Relaxed structures: HfSe3 on MoO3

In the stack, the two sheets are strained by up to about 3% to share a cell.

The stack (Hf12Mo18O54Se36), relaxed in r2SCAN+rVV10:
120
Lattice="11.5319 0 0 -3.7495 10.7845 0 0 0 29.4698" pbc="T T F"
O 0.146 0.897 6.96
O 3.99 0.897 6.957
O 7.834 0.898 6.958
O 0.178 4.492 6.958
O 4.022 4.492 6.955
O 7.867 4.494 6.958
O 0.209 8.086 6.957
O 4.053 8.089 6.956
O 7.897 8.087 6.959
Mo 0.275 0.897 8.626
Mo 4.12 0.895 8.623
Mo 7.964 0.899 8.624
Mo 0.308 4.491 8.624
Mo 4.152 4.491 8.621
Mo 7.996 4.493 8.624
Mo 0.338 8.085 8.623
Mo 4.183 8.088 8.622
Mo 8.026 8.087 8.625
O 2.016 0.899 8.88
O 5.86 0.899 8.879
O 9.704 0.899 8.88
O 2.048 4.491 8.878
O 5.892 4.492 8.877
O 9.736 4.492 8.879
O -1.765 8.087 8.878
O 2.078 8.088 8.877
O 5.922 8.088 8.877
O 0.001 2.696 9.209
O 3.846 2.696 9.206
O 7.69 2.698 9.206
O 0.032 6.29 9.208
O 3.876 6.292 9.204
O 7.72 6.292 9.21
O 0.064 9.885 9.207
O 3.908 9.887 9.208
O 7.751 9.887 9.209
O 3.887 4.494 11.048
O 0.011 0.899 11.071
O 3.856 0.899 11.055
O 7.701 0.899 11.059
O 0.042 4.494 11.068
O 7.732 4.492 11.065
O 0.073 8.088 11.064
O 3.919 8.087 11.052
O 7.763 8.088 11.069
O 1.858 2.697 11.417
O 5.706 2.698 11.41
O 9.548 2.697 11.416
O -1.952 6.291 11.416
O 1.888 6.291 11.405
O 5.737 6.291 11.417
O -1.923 9.887 11.408
O 1.923 9.887 11.418
O 5.771 9.887 11.412
Mo 3.617 2.699 11.645
Mo 3.646 6.291 11.644
Mo 3.683 9.886 11.649
Mo -0.228 2.699 11.666
Mo 7.462 2.696 11.661
Mo -0.196 6.294 11.664
Mo 7.494 6.29 11.663
Mo -0.166 9.889 11.653
Mo 7.526 9.887 11.667
O -0.123 2.708 13.34
O 3.742 2.713 13.317
O 7.571 2.681 13.335
O -0.082 6.304 13.337
O 3.754 6.282 13.317
O 7.613 6.279 13.336
O -0.063 9.905 13.326
O 3.814 9.873 13.32
O 7.637 9.884 13.342
Se 9.648 0.421 16.311
Se 0.346 1.176 16.335
Se 5.467 2.984 16.318
Se 8.396 4.018 16.335
Se -0.906 4.773 16.331
Se 2.026 5.805 16.316
Se 7.141 7.616 16.342
Se -2.159 8.368 16.309
Se 3.249 2.197 16.379
Se 4.245 6.591 16.385
Se 0.764 9.385 16.365
Se 2.978 10.186 16.367
Hf 4.996 0.8 17.934
Hf 10.136 2.596 17.913
Hf 3.746 4.394 17.926
Hf 8.889 6.195 17.914
Hf 2.496 7.988 17.935
Hf 7.638 9.788 17.913
Se 7.567 1.702 18.911
Se 1.173 3.498 18.911
Se 6.318 5.293 18.912
Se -0.076 7.09 18.911
Se 5.067 8.893 18.914
Se -1.325 10.684 18.913
Se 10.76 0.8 19.866
Se 4.376 2.601 19.879
Se 9.513 4.395 19.867
Se 3.118 6.188 19.88
Se 8.265 7.991 19.867
Se 1.872 9.787 19.883
Hf 1.8 1.699 20.852
Hf 6.943 3.497 20.854
Hf 0.55 5.294 20.854
Hf 5.692 7.092 20.852
Hf -0.699 8.888 20.855
Hf 4.442 10.688 20.855
Se 3.538 0.289 22.443
Se 6.454 1.313 22.446
Se 8.681 2.087 22.444
Se 0.062 3.109 22.444
Se 2.288 3.883 22.444
Se 5.204 4.909 22.445
Se 7.431 5.682 22.443
Se -1.188 6.704 22.445
Se 1.038 7.478 22.445
Se 3.955 8.502 22.445
Se 6.181 9.276 22.443
Se -2.438 10.3 22.444
